Relaxed crystal structures

InAlSe2 (I4/mcm), relaxed in optB86b-vdW:
{"group": "I4/mcm", "cell": {"a": 8.045, "c": 6.289}, "sites": [["In", "4a", 0, 0, 0.25], ["Al", "4b", 0, 0.5, 0.25], ["Se", "8h", 0.1628, 0.6628, 0]]}

ScInS2 (R-3m), relaxed in optB86b-vdW:
{"group": "R-3m", "cell": {"a": 3.728, "c": 22.183}, "sites": [["In", "3a", 0, 0, 0], ["Sc", "3b", 0, 0, 0.5], ["S", "6c", 0, 0, 0.2315]]}

TlInSe2 (I4/mcm), relaxed in optB86b-vdW:
{"group": "I4/mcm", "cell": {"a": 8.062, "c": 6.897}, "sites": [["Tl", "4a", 0, 0, 0.25], ["In", "4b", 0, 0.5, 0.25], ["Se", "8h", 0.1759, 0.6759, 0]]}

LaInS2 (I41/amd), relaxed in optB86b-vdW:
{"group": "I4_1/amd", "origin": 1, "cell": {"a": 5.934, "c": 12.463}, "sites": [["In", "4a", 0, 0, 0], ["La", "4b", 0, 0, 0.5], ["S", "8e", 0, 0, 0.2714]]}

InAlS2 (P3m1), relaxed in optB86b-vdW:
{"group": "P3m1", "cell": {"a": 3.711, "c": 8.371}, "sites": [["In", "1c", "2/3", "1/3", 0], ["S", "1b", "1/3", "2/3", 0.2038], ["Al", "1b", "1/3", "2/3", 0.464], ["S", "1a", 0, 0, 0.5785]]}

InAlTeS (P3m1), relaxed in optB86b-vdW:
{"group": "P3m1", "cell": {"a": 3.886, "c": 8.752}, "sites": [["In", "1c", "2/3", "1/3", 0], ["Te", "1b", "1/3", "2/3", 0.226], ["Al", "1b", "1/3", "2/3", 0.5168], ["S", "1a", 0, 0, 0.6174]]}

InAlTeSe (R3m), relaxed in optB86b-vdW:
{"group": "R3m", "cell": {"a": 4.036, "c": 25.642}, "sites": [["Al", "3a", 0, 0, 0], ["In", "3a", 0, 0, 0.1038], ["Te", "3a", 0, 0, 0.8315], ["Se", "3a", 0, 0, 0.6264]]}

InAlTe2 (P3m1), relaxed in optB86b-vdW:
{"group": "P3m1", "cell": {"a": 4.288, "c": 8.522}, "sites": [["In", "1c", "2/3", "1/3", 0], ["Te", "1b", "1/3", "2/3", 0.2074], ["Al", "1b", "1/3", "2/3", 0.5078], ["Te", "1a", 0, 0, 0.6459]]}

YInTeSe (R3m), relaxed in rev-vdW-DF2:
{"group": "R3m", "cell": {"a": 4.245, "c": 23.661}, "sites": [["In", "3a", 0, 0, 0], ["Y", "3a", 0, 0, 0.4925], ["Te", "3a", 0, 0, 0.2383], ["Se", "3a", 0, 0, 0.7621]]}

InAlS2 (I-4m2), relaxed in rev-vdW-DF2:
{"group": "I-4m2", "cell": {"a": 3.636, "c": 13.736}, "sites": [["In", "2a", 0, 0, 0], ["Al", "2c", 0, 0.5, 0.25], ["S", "4e", 0, 0, 0.3508]]}

LaInTe2 (I41/amd), relaxed in rev-vdW-DF2:
{"group": "I4_1/amd", "origin": 1, "cell": {"a": 6.553, "c": 13.299}, "sites": [["In", "4a", 0, 0, 0], ["La", "4b", 0, 0, 0.5], ["Te", "8e", 0, 0, 0.2592]]}

AcInTe2 (I41/amd), relaxed in rev-vdW-DF2:
{"group": "I4_1/amd", "origin": 1, "cell": {"a": 6.697, "c": 13.614}, "sites": [["In", "4a", 0, 0, 0], ["Ac", "4b", 0, 0, 0.5], ["Te", "8e", 0, 0, 0.2567]]}

AcInSe2 (I41/amd), relaxed in optB86b-vdW:
{"group": "I4_1/amd", "origin": 1, "cell": {"a": 6.296, "c": 13.064}, "sites": [["In", "4a", 0, 0, 0], ["Ac", "4b", 0, 0, 0.5], ["Se", "8e", 0, 0, 0.2636]]}

AcInTeSe (I-4m2), relaxed in rev-vdW-DF2:
{"group": "I-4m2", "cell": {"a": 6.521, "c": 13.374}, "sites": [["In", "2a", 0, 0, 0], ["In", "2c", 0, 0.5, 0.25], ["Ac", "2b", 0, 0, 0.5], ["Ac", "2d", 0, 0.5, 0.75], ["Se", "4e", 0, 0, 0.266], ["Te", "4f", 0, 0.5, 0.5054]]}

AcInTeSe (I-4m2), relaxed in optB86b-vdW:
{"group": "I-4m2", "cell": {"a": 6.512, "c": 13.342}, "sites": [["In", "2a", 0, 0, 0], ["In", "2c", 0, 0.5, 0.25], ["Ac", "2b", 0, 0, 0.5], ["Ac", "2d", 0, 0.5, 0.75], ["Se", "4e", 0, 0, 0.2656], ["Te", "4f", 0, 0.5, 0.505]]}

AcInSeS (I-4m2), relaxed in optB86b-vdW:
{"group": "I-4m2", "cell": {"a": 6.187, "c": 12.948}, "sites": [["In", "2a", 0, 0, 0], ["In", "2c", 0, 0.5, 0.25], ["Ac", "2b", 0, 0, 0.5], ["Ac", "2d", 0, 0.5, 0.75], ["S", "4e", 0, 0, 0.27], ["Se", "4f", 0, 0.5, 0.5129]]}
